Relaxed structures from a DFT study of these cases:
- an O vacancy with 2 N in place of 2 O beside it near the interface of amorphous HfO2 on amorphous In3GaZn2O8
- an O vacancy near the interface of amorphous HfO2 on amorphous In3GaZn2O8

They can include metastable forms and reference structures, such as a clean host or a free molecule. Learned potentials proposed many of the starting structures, and made any amorphous part.

A periodic cell (Ga10Hf40In30N2O157Zn20, charge +1, net moment 1 μB), relaxed in HSE06:
259
Lattice="11 0 0 0 11 0 0 0 26.6804" pbc="T T T"
O 4.369 5.78 0.336
In 1.728 9.243 0.28
O 5.061 0.016 0.53
O 3.491 8.288 0.727
Ga 0.831 4.072 0.752
In 9.639 1.822 0.95
O 10.51 5.391 0.914
Zn 5.071 1.873 1.114
O 0.417 7.779 1.115
O 7.04 5.302 1.418
Zn 6.906 7.389 1.427
O 7.442 9.681 1.474
O 8.861 7.358 1.561
In 9.621 9.404 1.792
O 0.6 2.587 1.907
O 0.707 10.207 1.91
In 1.9 0.942 1.952
O 1.946 5.064 1.961
In 4.854 9.524 1.976
In 3.666 6.528 2.108
Zn 7.22 0.406 2.333
In 8.902 5.275 2.347
O 3.564 2.15 2.443
Zn 5.937 4.135 2.44
Ga 0.742 6.458 2.403
O 9.242 0.418 2.481
O 6.452 2.285 2.506
O 9.179 3.217 2.767
O 5.387 7.63 2.764
O 3.114 10.409 2.943
Zn 3.027 3.821 3.274
O 2.124 7.357 3.272
O 4.607 5.043 3.446
O 5.768 10.705 3.571
O 10.498 5.976 3.654
In 1.537 9.246 3.72
Zn 4.211 0.849 3.86
O 10.258 9.11 3.886
Zn 7.776 2.451 3.957
In 10.998 3.366 3.998
O 7.898 5.652 4.229
O 0.663 1.296 4.306
In 9.943 0.132 4.519
In 5.754 6.598 4.665
In 9.223 7.403 4.655
O 1.844 3.991 4.759
O 8.008 0.691 4.939
O 7.266 8.112 4.896
In 6.629 9.953 5.354
O 3.47 1.325 5.521
O 9.787 3.674 5.639
O 7.055 3.116 5.654
O 3.821 6.913 5.708
Ga 8.088 4.672 5.836
O 1.847 9.271 5.776
In 2.577 5.267 6.217
In 1.52 1.162 6.253
O 6.315 5.517 6.336
O 4.738 9.721 6.365
O 10.648 0.046 6.529
O 9.9 7.936 6.527
Ga 3.358 8.472 6.56
Zn 5.499 3.616 6.841
Ga 4.255 0.424 6.935
In 7.621 1.474 6.928
Zn 0.293 9.191 6.966
O 7.434 10.414 7.23
O 5.567 1.601 7.413
O 8.809 5.331 7.437
O 3.815 4.24 7.466
O 0.995 5.506 7.486
In 10.532 3.967 7.67
O 2.716 0.311 7.913
O 0.825 2.266 7.92
Ga 9.151 7.067 7.914
O 9.044 2.321 8.097
Zn 6.423 6.064 8.147
O 2.871 8.116 8.326
In 10.253 0.593 8.56
O 7.552 7.577 8.715
O 6.344 4.11 8.803
O 0.439 9.767 8.873
Zn 1.427 6.713 8.973
In 7.021 9.633 9.087
Zn 2.129 1.981 9.339
O 10.396 7.052 9.277
Zn 5.441 1.37 9.419
In 4.33 4.476 9.491
In 2.554 9.846 9.512
O 5.046 10.441 9.568
O 8.991 10.097 9.745
O 9.992 4.241 9.816
O 5.307 6.444 9.767
O 7.271 1.416 9.892
O 3.977 2.484 9.895
In 7.983 3.423 9.865
O 2.702 5.659 10.189
Ga 10.448 8.821 10.256
O 10.4 1.203 10.516
O 2.295 0.497 10.727
O 1.369 8.013 10.715
Ga 9.751 5.938 10.752
In 3.756 7.314 10.837
In 6.951 7.053 11.061
O 1.625 3.014 11.156
O 7.98 5.29 11.234
O 6.597 9.07 11.162
In 8.523 0.626 11.303
O 9.107 7.704 11.286
O 3.554 9.197 11.523
Ga 5.147 10.174 11.521
In 10.626 2.993 11.571
Zn 0.748 0.34 11.821
In 3.547 1.937 11.928
O 8.585 2.808 11.956
O 10.783 9.658 12.045
In 2.046 4.849 12.053
N 10.952 5.482 12.145
O 5.413 0.908 12.241
O 4.003 4.047 12.153
O 5.204 6.77 12.476
In 1.301 8.315 12.793
O 10.821 1.439 13.131
Zn 8.201 4.358 13.138
In 9.062 8.769 13.081
O 8.073 10.699 13.057
Ga 4.946 5.115 13.26
O 2.377 6.541 13.379
O 2.592 0.993 13.542
O 5.153 9.892 13.675
O 1.137 3.887 13.906
O 6.419 4.229 13.854
O 10.636 7.576 13.907
O 7.567 7.691 13.937
Zn 5.719 8.066 13.902
Hf 6.321 0.431 14.219
Hf 0.058 5.638 14.3
Zn 3.335 10.367 14.326
Zn 9.742 0.648 14.63
Hf 1.156 1.997 14.654
O 2.204 8.775 14.693
N 9.209 5.026 14.838
O 4.204 5.258 14.99
O 5.162 1.923 15.097
O 8.036 0.464 15.398
Zn 7.985 6.52 15.377
Hf 3.069 6.966 15.358
O 0.454 10.912 15.373
O 10.388 2.341 15.605
O 4.833 7.957 15.652
Hf 5.713 3.908 15.791
O 1.294 6.049 15.937
O 2.42 2.353 16.206
O 5.835 10.759 16.191
O 3.085 10.712 16.292
O 7.399 2.813 16.41
Hf 9.231 3.697 16.457
O 6.655 5.515 16.47
Hf 1.347 9.751 16.651
Hf 4.307 1.19 16.856
O 7.659 7.901 16.98
Hf 5.808 8.898 17.165
Hf 7.739 0.889 17.319
O 2.541 7.823 17.345
O 4.551 3.39 17.364
O 10.769 8.194 17.36
O 0.148 4.18 17.524
O 9.448 10.694 17.673
Hf 2.024 3.315 17.882
Hf 0.882 6.553 17.893
O 8.741 4.833 18.062
O 9.209 2.123 18.216
O 5.908 1.263 18.326
Hf 9.02 8.787 18.31
Hf 7.068 6.027 18.371
O 5.349 7.404 18.471
O 4.506 9.88 18.515
O 7.204 10.002 18.488
O 1.253 10.691 18.458
O 3.318 1.847 18.674
O 2.241 5.139 18.798
O 0.85 2.183 19.082
Hf 10.469 0.583 19.215
O 6.013 4.756 19.327
Hf 10.093 3.726 19.403
Hf 3.675 8.153 19.437
Hf 5.207 2.98 19.464
O 10.731 5.879 19.55
O 8.357 7.218 19.503
O 1.53 7.669 19.723
O 10.046 9.462 19.957
Hf 5.888 10.701 20.018
Hf 2.477 0.671 20.107
O 6.802 2.403 20.507
O 8.678 4.524 20.631
O 4.493 1.025 20.726
O 9.821 1.979 20.673
Hf 1.559 5.739 20.738
O 3.637 6.571 20.723
O 2.69 9.706 20.731
O 5.058 9.04 20.915
O 0.606 0.195 20.994
O 0.472 3.992 21.054
Hf 9.312 6.341 21.14
O 4.285 3.692 21.167
Hf 0.687 9.077 21.197
O 7.332 10.607 21.351
O 2.279 1.925 21.722
O 0.135 6.978 21.89
Hf 7.513 3.47 21.96
Hf 0.283 2.135 22.094
O 8.062 7.6 22.105
Hf 4.424 5.486 22.279
O 6.435 5.193 22.385
O 2.274 5.616 22.608
Hf 3.9 9.136 22.621
Hf 4.148 2.143 22.664
Hf 8.211 9.517 22.663
O 1.965 8.566 22.825
O 10.233 9.4 22.782
O 8.886 5.336 23.032
O 4.204 0.033 23.124
O 6.208 2.353 23.228
O 8.922 2.603 23.245
O 4.808 7.376 23.286
O 0.591 0.678 23.718
O 4.061 4.034 23.665
O 0.433 3.248 23.818
Hf 7.29 6.574 23.801
Hf 1.367 6.885 23.867
O 8.626 10.906 24.231
O 7.292 8.635 24.265
Hf 9.728 4.219 24.545
Hf 7.547 1.695 24.648
O 3.206 1.814 24.561
Hf 10.517 10.247 24.693
O 6.143 0.196 24.935
O 10.949 5.911 24.914
O 3.759 9.203 24.852
O 5.774 5.807 24.997
O 2.824 6.322 25.081
O 0.601 8.511 25.247
Hf 4.135 0.119 25.275
Hf 1.174 1.901 25.26
O 8.03 3.51 25.437
O 8.449 6.223 25.455
Hf 3.851 4.346 25.628
Hf 4.519 7.4 25.602
Hf 7.306 9.905 26.083
O 10.859 0.565 26.19
O 10.59 3.122 26.202
O 9.306 9.151 26.212
O 2.161 3.513 26.277
Zn 6.762 4.668 26.303
O 5.262 3.19 26.419
Hf 10.036 7.113 26.369
O 2.39 0.293 26.518
O 7.971 0.969 26.602
O 6.066 8.308 26.564

A periodic cell (Ga10Hf40In30N2O157Zn20), relaxed in HSE06:
259
Lattice="11 0 0 0 11 0 0 0 26.6804" pbc="T T T"
O 4.363 5.782 0.33
In 1.723 9.241 0.276
O 5.057 0.019 0.522
O 3.487 8.289 0.715
Ga 0.825 4.075 0.752
O 10.502 5.392 0.913
In 9.629 1.825 0.952
Zn 5.075 1.873 1.121
O 0.412 7.777 1.107
O 7.038 5.299 1.413
Zn 6.895 7.381 1.421
O 8.85 7.359 1.537
O 7.431 9.693 1.471
In 9.604 9.403 1.793
In 1.895 0.943 1.946
O 0.598 2.587 1.904
O 0.691 10.21 1.894
O 1.938 5.07 1.957
In 4.849 9.525 1.967
In 3.657 6.529 2.103
Zn 7.218 0.404 2.369
O 3.561 2.148 2.443
Zn 5.943 4.136 2.449
In 8.897 5.282 2.353
Ga 0.732 6.462 2.404
O 9.238 0.42 2.482
O 6.458 2.288 2.507
O 9.177 3.219 2.755
O 5.378 7.63 2.752
O 3.102 10.407 2.922
Zn 3.025 3.821 3.274
O 2.115 7.371 3.256
O 4.601 5.044 3.434
O 5.748 10.702 3.568
O 10.479 6.003 3.652
In 1.51 9.258 3.699
Zn 4.187 0.839 3.87
O 10.233 9.106 3.878
Zn 7.781 2.467 3.97
In -0.001 3.339 4.004
O 7.874 5.648 4.222
O 0.658 1.273 4.302
In 9.925 0.124 4.533
O 1.835 4.009 4.744
In 5.735 6.602 4.666
In 9.211 7.402 4.687
O 7.985 0.689 4.928
O 7.252 8.115 4.874
In 6.607 9.948 5.354
O 3.447 1.314 5.526
O 9.764 3.659 5.614
O 7.032 3.12 5.66
O 3.792 6.922 5.669
O 1.812 9.315 5.742
Ga 8.062 4.675 5.833
In 2.566 5.269 6.226
In 1.504 1.105 6.269
O 6.293 5.535 6.345
O 4.712 9.715 6.338
O 10.619 0.035 6.531
Ga 3.315 8.482 6.518
O 9.879 7.944 6.555
Ga 4.237 0.411 6.945
In 7.602 1.46 6.934
Zn 5.488 3.619 6.878
Zn 0.288 9.184 6.992
O 7.417 10.397 7.221
O 5.55 1.594 7.398
O 8.808 5.343 7.394
O 3.813 4.278 7.488
O 0.975 5.5 7.474
In 10.518 3.957 7.661
O 2.706 0.267 7.921
O 0.826 2.249 7.916
Ga 9.151 7.047 7.947
O 9.044 2.31 8.06
Zn 6.355 6.083 8.165
O 2.763 8.115 8.239
In 10.251 0.607 8.579
O 7.536 7.566 8.735
O 6.322 4.128 8.81
O 0.417 9.787 8.876
Zn 1.429 6.712 8.973
In 7.032 9.652 9.102
O 10.399 7.047 9.301
Zn 5.435 1.359 9.415
Zn 2.113 1.94 9.358
In 4.298 4.484 9.537
In 2.542 9.769 9.539
O 5.054 10.426 9.56
O 9.94 4.26 9.738
O 7.278 1.386 9.815
O 5.254 6.456 9.818
O 8.994 10.107 9.764
O 3.977 2.469 9.866
In 7.971 3.428 9.851
O 2.656 5.674 10.216
Ga 10.451 8.828 10.274
O 10.389 1.268 10.524
O 2.303 0.439 10.728
O 1.332 8.075 10.719
Ga 9.803 5.921 10.821
In 6.976 7.056 11.002
In 3.743 7.205 11.107
O 1.667 2.924 11.19
O 7.985 5.296 11.247
O 6.62 9.071 11.18
In 8.511 0.667 11.3
O 9.127 7.705 11.316
O 3.576 9.168 11.532
Ga 5.152 10.158 11.508
In 10.597 3.101 11.581
Zn 0.728 0.413 11.807
In 3.54 1.929 11.903
O 8.503 2.778 11.917
O 4.027 4.081 12.09
In 1.996 4.796 12.06
O 10.767 9.713 12.076
O 5.409 0.898 12.228
N 10.884 5.203 12.172
O 5.338 6.745 12.54
In 1.267 8.344 12.799
O 8.053 10.728 13.047
O 10.838 1.519 13.149
Zn 8.185 4.333 13.107
In 9.07 8.803 13.091
O 2.548 6.626 13.212
Ga 4.967 5.079 13.262
O 2.618 1.005 13.556
O 5.162 9.893 13.689
O 6.417 4.172 13.873
O 10.646 7.576 13.916
Zn 5.763 8.08 13.933
O 1.323 3.948 14.043
O 7.617 7.833 14.102
Hf 6.338 0.431 14.202
Hf 0 5.616 14.217
Zn 3.339 10.367 14.312
Zn 9.783 0.686 14.638
Hf 1.204 2.061 14.635
O 2.204 8.772 14.687
N 9.177 5.007 14.832
O 4.207 5.247 14.979
O 5.171 1.911 15.122
Hf 3.079 6.963 15.311
O 8.061 0.513 15.386
Zn 8.004 6.513 15.392
O 0.449 10.885 15.38
O 10.443 2.365 15.628
O 4.833 7.95 15.666
Hf 5.716 3.9 15.805
O 1.293 6.095 15.872
O 2.443 2.283 16.241
O 5.882 10.753 16.202
O 3.115 10.67 16.292
O 7.402 2.825 16.443
Hf 9.244 3.697 16.452
O 6.65 5.52 16.475
Hf 1.354 9.741 16.636
Hf 4.308 1.165 16.86
O 7.662 7.885 17.026
Hf 5.819 8.892 17.166
Hf 7.742 0.885 17.309
O 2.562 7.794 17.346
O 4.529 3.4 17.375
O 10.781 8.188 17.371
O 0.183 4.212 17.518
O 9.451 10.691 17.673
Hf 0.899 6.529 17.845
Hf 2.057 3.309 17.876
O 8.762 4.843 18.055
O 9.232 2.125 18.21
O 5.914 1.263 18.33
Hf 9.035 8.783 18.317
Hf 7.08 6.031 18.37
O 5.357 7.404 18.482
O 4.514 9.881 18.516
O 7.215 10.002 18.503
O 1.265 10.694 18.457
O 3.336 1.844 18.691
O 2.26 5.144 18.795
O 0.865 2.195 19.077
Hf 10.483 0.588 19.202
O 6.028 4.75 19.325
Hf 10.116 3.732 19.392
Hf 3.673 8.15 19.418
Hf 5.214 2.977 19.461
O 10.745 5.879 19.545
O 8.37 7.215 19.516
O 1.534 7.674 19.723
O 10.05 9.469 19.965
Hf 5.9 10.701 20.017
Hf 2.486 0.667 20.108
O 6.811 2.4 20.509
O 8.691 4.517 20.624
O 4.503 1.024 20.735
O 9.835 1.982 20.667
Hf 1.567 5.747 20.72
O 3.644 6.577 20.72
O 2.701 9.705 20.732
O 5.069 9.044 20.917
O 0.616 0.198 20.991
O 0.481 3.997 21.054
Hf 9.325 6.335 21.133
O 4.292 3.693 21.165
Hf 0.696 9.076 21.188
O 7.337 10.612 21.361
O 2.286 1.927 21.722
O 0.14 6.981 21.89
Hf 7.521 3.473 21.953
Hf 0.291 2.14 22.086
O 8.074 7.595 22.107
Hf 4.424 5.487 22.272
O 6.437 5.194 22.38
O 2.278 5.618 22.598
Hf 3.907 9.136 22.611
Hf 4.153 2.144 22.66
Hf 8.219 9.512 22.659
O 1.971 8.567 22.822
O 10.24 9.402 22.782
O 8.886 5.329 23.026
O 4.2 0.035 23.123
O 6.21 2.357 23.225
O 8.924 2.601 23.241
O 4.814 7.375 23.284
O 0.594 0.68 23.715
O 4.062 4.037 23.662
O 0.432 3.251 23.817
Hf 7.29 6.573 23.794
Hf 1.366 6.885 23.854
O 8.628 10.905 24.225
O 7.294 8.634 24.262
Hf 9.727 4.222 24.543
Hf 7.55 1.694 24.639
O 3.207 1.819 24.562
Hf 10.518 10.251 24.689
O 3.763 9.203 24.847
O 6.143 0.197 24.927
O 10.95 5.912 24.91
O 5.777 5.806 24.996
O 2.824 6.323 25.071
O 0.6 8.513 25.241
Hf 4.133 0.12 25.271
Hf 1.171 1.905 25.257
O 8.028 3.509 25.431
O 8.452 6.217 25.444
Hf 3.848 4.346 25.624
Hf 4.518 7.4 25.595
Hf 7.304 9.91 26.081
O 10.855 0.572 26.185
O 10.586 3.125 26.201
O 9.303 9.155 26.208
O 2.157 3.517 26.276
Zn 6.758 4.662 26.301
O 5.257 3.19 26.421
Hf 10.032 7.115 26.365
O 2.385 0.292 26.51
O 7.973 0.971 26.59
O 6.064 8.31 26.559

A periodic cell (Ga10Hf40In30N2O157Zn20, charge +2), relaxed in HSE06:
259
Lattice="11 0 0 0 11 0 0 0 26.6804" pbc="T T T"
O 4.285 5.736 0.348
In 1.706 9.213 0.294
O 5.057 0.031 0.562
Ga 0.804 4.055 0.748
O 3.453 8.237 0.758
In 9.629 1.776 0.939
O 10.51 5.386 0.955
Zn 5.116 1.926 1.12
O 0.376 7.767 1.154
O 6.964 5.258 1.37
Zn 6.863 7.301 1.382
O 8.822 7.325 1.504
O 7.471 9.655 1.471
O 0.595 2.527 1.856
In 9.612 9.333 1.876
In 4.88 9.473 1.946
O 0.714 10.163 1.947
In 1.919 0.884 1.963
O 1.853 4.982 2.084
In 3.623 6.467 2.143
Zn 7.227 0.388 2.293
In 8.836 5.277 2.308
O 3.556 2.123 2.396
Ga 0.656 6.431 2.441
O 9.249 0.383 2.534
O 6.395 2.237 2.633
O 9.149 3.179 2.676
Zn 6.085 4.182 2.74
O 5.371 7.578 2.777
O 3.168 10.368 2.958
Zn 3.013 3.734 3.289
O 2.068 7.276 3.34
O 4.503 5.013 3.539
O 5.851 10.605 3.579
Zn 4.362 0.854 3.747
O 10.355 5.998 3.695
In 1.594 9.219 3.743
In 10.986 3.272 3.832
Zn 7.839 2.334 3.999
O 7.479 5.236 3.967
O 10.33 9.088 3.997
O 0.754 1.236 4.197
In 10.023 0.123 4.561
In 5.795 6.576 4.646
O 1.821 3.756 4.876
O 7.424 7.989 4.924
In 9.45 7.398 5.025
O 8.088 0.611 5.065
In 6.741 9.864 5.34
O 3.63 1.438 5.389
O 9.74 3.474 5.465
Ga 7.998 4.614 5.644
O 7.074 3.006 5.721
O 3.914 6.921 5.767
O 1.934 9.224 5.808
In 1.66 1.551 6.085
In 2.689 5.246 6.078
O 6.363 5.486 6.341
O 4.8 9.736 6.367
O 9.15 5.77 6.545
O 10.817 0.271 6.555
Ga 3.442 8.49 6.57
Ga 4.306 0.476 6.797
Zn 5.52 3.583 6.849
O 10.07 8.178 6.84
Zn 0.451 9.444 7.028
In 7.665 1.427 7.061
In 10.546 4.11 7.331
O 1.043 5.635 7.258
O 7.373 10.359 7.29
O 5.588 1.587 7.441
O 3.818 4.253 7.465
O 2.739 0.519 7.754
O 0.917 2.531 7.84
Ga 9.453 6.915 8.026
O 9.137 2.497 8.076
Zn 6.613 6.067 8.127
O 3.002 8.23 8.436
In 10.523 0.911 8.536
O 6.421 4.125 8.712
Zn 1.574 6.736 8.723
O 7.808 7.468 8.695
O 0.571 9.976 8.972
O 9.589 5.064 9.109
In 7.112 9.446 9.067
Zn 2.175 2.266 9.314
Zn 5.452 1.397 9.416
In 2.696 10.175 9.373
In 4.42 4.559 9.461
O 10.797 7.312 9.464
O 7.31 1.488 9.745
O 4.821 10.543 9.687
In 8.082 3.526 9.754
O 5.499 6.364 9.763
O 8.948 10.187 9.76
O 4.041 2.6 9.889
O 2.736 5.949 10.134
Ga 10.345 9.033 10.123
O 10.446 1.339 10.533
In 4.059 7.547 10.503
O 2.333 0.703 10.705
Ga 9.757 6.084 10.728
O 6.183 8.861 10.908
O 1.545 3.199 10.986
In 8.52 0.753 11.231
O 9.041 7.794 11.222
O 8.045 5.295 11.256
In 6.981 7.013 11.409
O 3.167 9.106 11.466
Ga 5.007 10.217 11.566
Zn 0.768 0.381 11.736
O 8.66 2.854 11.766
O 0.072 9.533 11.808
In 3.585 2.028 11.915
In 2.057 4.97 11.884
In 10.729 3.052 11.975
O 10.897 5.332 11.963
O 3.972 4.122 12.075
O 5.443 0.953 12.216
O 5.081 6.816 12.484
In 1.481 8.425 12.864
O 8.017 10.606 12.874
Zn 8.078 4.297 13.006
In 9.143 8.812 13.052
O 10.83 1.314 13.189
Ga 4.854 5.152 13.262
O 2.186 6.497 13.362
O 2.653 1.01 13.509
O 5.09 9.885 13.528
O 1.148 3.793 13.719
O 7.514 7.625 13.669
O 6.342 4.253 13.776
O 10.698 7.668 13.776
Zn 5.659 8.077 13.928
Hf 6.335 0.433 14.19
Hf 0.127 5.688 14.214
N 9.406 4.511 14.394
Zn 3.362 10.433 14.409
Hf 1.244 1.988 14.675
O 2.332 8.764 14.719
Zn 9.861 0.611 14.849
O 5.212 1.926 15.047
O 4.177 5.269 14.988
O 8.059 0.47 15.313
O 0.556 10.812 15.338
N 9.463 5.633 15.424
Zn 7.926 6.77 15.409
Hf 3.082 6.953 15.419
O 10.571 2.269 15.745
O 4.862 7.967 15.667
Hf 5.795 3.922 15.763
O 1.341 5.979 15.911
O 5.817 10.734 16.091
O 2.499 2.427 16.184
O 7.472 2.84 16.329
O 3.098 10.754 16.33
Hf 9.341 3.755 16.386
O 6.643 5.577 16.425
Hf 1.39 9.705 16.722
Hf 4.346 1.243 16.843
O 7.642 8.017 16.931
Hf 5.79 8.94 17.203
Hf 7.774 0.937 17.287
O 4.664 3.381 17.331
O 2.529 7.807 17.312
O 10.785 8.195 17.358
O 0.151 4.219 17.561
O 9.468 10.701 17.613
Hf 1.993 3.317 17.893
Hf 0.826 6.489 17.861
O 8.669 4.745 18.087
O 9.204 2.107 18.21
O 5.94 1.272 18.278
Hf 9.028 8.805 18.297
Hf 7.074 5.997 18.355
O 5.343 7.417 18.466
O 4.501 9.902 18.536
O 7.213 10.045 18.483
O 1.266 10.677 18.468
O 3.335 1.88 18.66
O 2.241 5.135 18.78
O 0.847 2.158 19.064
Hf 10.46 0.58 19.215
O 5.998 4.781 19.346
Hf 10.032 3.72 19.403
Hf 5.22 2.99 19.461
O 10.699 5.878 19.534
O 8.349 7.223 19.46
Hf 3.685 8.148 19.476
O 1.525 7.662 19.703
O 10.04 9.486 19.934
Hf 5.899 10.713 20.035
Hf 2.484 0.673 20.095
O 6.807 2.389 20.491
O 8.653 4.528 20.649
O 4.493 1.025 20.715
O 9.809 1.968 20.663
Hf 1.537 5.738 20.726
O 3.629 6.557 20.717
O 2.684 9.705 20.736
O 5.053 9.045 20.928
O 0.607 0.193 20.983
O 0.457 3.986 21.029
Hf 9.287 6.348 21.14
O 4.293 3.682 21.163
Hf 0.685 9.074 21.192
O 7.328 10.607 21.374
O 2.273 1.923 21.707
O 0.116 6.978 21.871
Hf 7.492 3.457 21.97
Hf 0.277 2.131 22.087
O 8.027 7.594 22.098
Hf 4.406 5.478 22.282
O 6.415 5.174 22.411
O 2.251 5.611 22.59
Hf 3.888 9.135 22.645
Hf 4.131 2.136 22.669
Hf 8.193 9.504 22.684
O 1.949 8.562 22.823
O 10.215 9.39 22.776
O 8.876 5.34 23.029
O 4.19 0.034 23.137
O 6.189 2.33 23.221
O 8.899 2.592 23.238
O 4.79 7.366 23.288
O 0.575 0.671 23.713
O 4.031 4.025 23.653
O 0.418 3.24 23.809
Hf 7.27 6.557 23.814
Hf 1.343 6.872 23.862
O 8.616 10.894 24.248
O 7.279 8.611 24.286
Hf 9.709 4.211 24.542
O 3.183 1.81 24.572
Hf 7.52 1.678 24.652
Hf 10.511 10.232 24.694
O 6.136 0.168 24.945
O 10.941 5.893 24.924
O 3.755 9.197 24.87
O 5.75 5.804 25.024
O 2.804 6.313 25.06
Hf 4.128 0.119 25.302
Hf 1.153 1.895 25.257
O 0.595 8.491 25.254
O 8.012 3.492 25.424
O 8.445 6.204 25.448
Hf 3.83 4.311 25.62
Hf 4.481 7.376 25.62
Hf 7.311 9.882 26.093
O 10.843 0.553 26.188
O 10.567 3.118 26.195
O 9.306 9.136 26.202
O 5.253 3.114 26.321
O 2.137 3.513 26.284
Zn 6.706 4.591 26.3
Hf 10.015 7.113 26.364
O 2.372 0.256 26.523
O 7.939 0.958 26.628
O 6.013 8.322 26.601
